Relaxed surfaces of ZrTi3N4 (R-3m)

Miller indices refer to the conventional cell with roughly a = 3.1 Å, c = 30.0 Å. A slab's termination, or an adsorbate's site, needn't be the most stable one. Unless it was free, the lattice is the bulk crystal's, which may come from another functional.

A (01-18) slab (20 N, 15 Ti and 5 Zr atoms), relaxed in r2SCAN:
40
Lattice="3.057 0 0 0 12.245 0 0 0 23.825" pbc="T T F"
N 0 2.981 7.41
N 0 6.3 7.537
Zr 1.528 4.664 7.559
N 0 9.242 7.641
N 0 12.208 7.583
Ti 1.528 1.467 7.682
Ti 1.528 7.762 7.787
Ti 1.528 10.716 7.79
N 1.528 1.449 9.679
Zr 0 3.108 9.7
N 1.528 4.747 9.741
Ti 0 12.206 9.743
Ti 0 6.211 9.76
N 1.528 7.715 9.787
Ti 0 9.21 9.803
N 1.528 10.706 9.784
Zr 1.528 1.56 11.912
N 0 3.217 11.947
Ti 1.528 4.694 11.931
N 0 6.19 11.893
Ti 1.528 7.683 11.912
N 0 9.176 11.932
Ti 1.528 10.672 11.894
N 0 12.149 11.878
N 1.528 4.66 14.041
Ti 0 6.156 14.022
N 1.528 7.651 14.038
Zr 0 0.013 14.125
N 1.528 1.672 14.145
Ti 0 3.159 14.082
Ti 0 9.155 14.065
N 1.528 10.619 14.084
Ti 1.528 4.649 16.035
Ti 1.528 7.604 16.038
Ti 1.528 1.654 16.143
N 0 3.158 16.242
N 0 6.124 16.184
N 0 9.066 16.288
Zr 1.528 10.701 16.266
N 0 0.14 16.415

A (01-15) slab (40 N, 30 Ti and 10 Zr atoms), relaxed in r2SCAN:
80
Lattice="6.114 0 0 1.5285 10.9347 0 0 0 27.1116" pbc="T T F"
Zr 1.529 10.449 7.325
N 2.982 9.118 7.684
N 6.189 9.12 7.685
Ti 4.582 7.823 8.222
Ti 1.529 7.673 8.285
N 3.068 6.322 8.436
N 6.104 6.325 8.432
Ti 4.59 4.961 8.937
Ti 1.527 4.914 8.951
N 3.059 3.468 9.057
N 6.112 3.494 9.083
N 6.112 0.615 9.339
Ti 1.544 2.085 9.472
Ti 4.568 2.094 9.472
N 3.058 0.63 9.618
Zr 3.082 9.965 9.784
Zr 6.088 9.967 9.784
N 4.586 8.275 10.126
N 1.528 8.252 10.152
Ti 3.055 6.796 10.573
Ti 6.115 6.79 10.56
N 1.526 5.331 10.883
N 4.588 5.338 10.876
Ti 3.057 3.879 11.202
Ti 6.115 3.879 11.233
N 1.526 2.403 11.45
N 4.589 2.407 11.448
Ti 6.112 0.898 11.665
Ti 3.058 0.944 11.791
N 3.057 10.43 12.04
N 6.113 10.43 12.04
Zr 1.527 8.811 12.289
Zr 4.586 8.824 12.272
N 3.06 7.202 12.656
N 6.112 7.202 12.662
Ti 1.539 5.714 12.925
Ti 4.576 5.722 12.916
N 3.058 4.272 13.308
N 6.113 4.267 13.275
Ti 1.528 2.797 13.556
Ti 4.585 2.797 13.556
N 3.058 1.326 13.837
N 6.113 1.321 13.804
Ti 3.047 10.814 14.186
Ti 6.123 10.806 14.195
N 4.588 9.326 14.449
N 1.526 9.326 14.456
Zr 3.059 7.716 14.822
Zr 6.113 7.703 14.84
N 1.528 6.098 15.072
N 4.587 6.098 15.072
Ti 6.113 4.65 15.32
Ti 3.059 4.696 15.447
N 1.531 3.19 15.662
N 4.582 3.187 15.664
Ti 3.056 1.714 15.879
Ti 6.114 1.715 15.909
N 1.531 0.263 16.229
N 4.583 0.255 16.235
Ti 1.531 9.732 16.539
Ti 4.584 9.738 16.551
N 3.057 8.276 16.96
N 6.114 8.253 16.986
Zr 1.503 6.562 17.328
Zr 4.611 6.561 17.328
N 6.113 4.963 17.494
Ti 1.513 3.509 17.64
Ti 4.603 3.5 17.64
N 3.059 4.979 17.772
N 3.059 2.099 18.029
N 6.112 2.125 18.055
Ti 4.581 0.633 18.174
Ti 1.53 0.679 18.161
N 1.517 10.206 18.676
N 4.596 10.203 18.68
Ti 3.057 8.855 18.826
Ti 6.117 8.705 18.889
N 1.603 7.409 19.428
N 4.51 7.408 19.427
Zr 3.056 6.079 19.786

A (0 1 -1 11) slab (48 N, 36 Ti and 12 Zr atoms), relaxed in r2SCAN:
96
Lattice="6.114 0 0 1.5285 13.9402 0 0 0 26.4004" pbc="T T F"
Zr 6.113 0.481 7.509
N 4.651 1.819 7.845
N 1.462 1.818 7.851
Ti 3.056 3.079 8.249
Ti 6.116 3.269 8.319
N 1.538 4.61 8.322
N 4.576 4.607 8.342
Ti 3.056 5.987 8.697
Ti 6.109 6.058 8.712
N 1.529 7.498 8.705
N 4.584 7.499 8.699
N 4.586 10.467 8.938
Ti 3.052 8.931 9.011
Ti 6.119 8.957 9.013
N 1.527 10.43 8.998
Zr 3.062 12.067 9.231
Zr 6.105 12.072 9.227
N 4.585 13.691 9.637
N 1.528 13.77 9.558
Ti 1.601 1.188 9.899
Ti 4.51 1.192 9.891
N 3.055 2.726 10.186
N 6.115 2.755 10.21
Ti 1.546 4.22 10.463
Ti 4.57 4.207 10.504
N 3.057 5.698 10.657
N 6.115 5.692 10.664
Ti 1.525 7.191 10.856
Ti 4.584 7.174 10.85
N 3.056 8.652 10.987
N 6.113 8.653 10.991
Zr 4.587 10.286 11.235
Zr 1.528 10.286 11.252
N 3.047 11.902 11.482
N 6.123 11.904 11.479
Ti 1.525 13.376 11.646
Ti 4.582 13.322 11.776
N 1.529 0.882 12.015
N 4.584 0.884 12.02
Ti 3.051 2.35 12.249
Ti 6.125 2.392 12.264
N 1.529 3.818 12.576
N 4.585 3.823 12.556
Ti 3.047 5.29 12.695
Ti 6.121 5.314 12.711
N 1.529 6.776 12.935
N 4.586 6.77 12.945
Zr 3.061 8.404 13.196
Zr 6.11 8.415 13.204
N 1.528 10.043 13.466
N 4.585 10.049 13.455
Ti 3.05 11.505 13.689
Ti 6.124 11.529 13.705
N 1.528 13.001 13.824
N 4.586 12.996 13.844
Ti 1.518 0.487 14.137
Ti 4.592 0.529 14.151
N 3.058 1.995 14.38
N 6.113 1.997 14.385
Ti 4.589 3.498 14.624
Ti 1.532 3.443 14.754
N 3.048 4.915 14.922
N 6.124 4.917 14.918
Zr 1.529 6.533 15.148
Zr 4.584 6.534 15.165
N 3.058 8.166 15.41
N 6.115 8.168 15.413
Ti 1.532 9.628 15.544
Ti 4.587 9.645 15.55
N 3.056 11.127 15.736
N 6.114 11.121 15.744
Ti 1.511 12.599 15.937
Ti 4.601 12.612 15.896
N 1.528 0.124 16.19
N 4.587 0.153 16.214
Ti 3.132 1.687 16.51
Ti 6.042 1.691 16.501
N 1.529 3.049 16.842
N 4.586 3.129 16.764
Zr 3.066 4.747 17.174
Zr 6.109 4.752 17.169
N 1.53 6.389 17.402
Ti 3.052 7.862 17.387
Ti 6.119 7.888 17.39
N 4.585 6.352 17.462
N 1.528 9.321 17.696
N 4.587 9.32 17.702
Ti 3.062 10.761 17.688
Ti 6.115 10.832 17.704
N 1.519 12.209 18.078
N 4.595 12.213 18.058
Ti 3.055 13.55 18.082
Ti 6.115 13.74 18.151
N 6.181 1.061 18.55
N 2.991 1.06 18.556
Zr 1.53 2.398 18.892
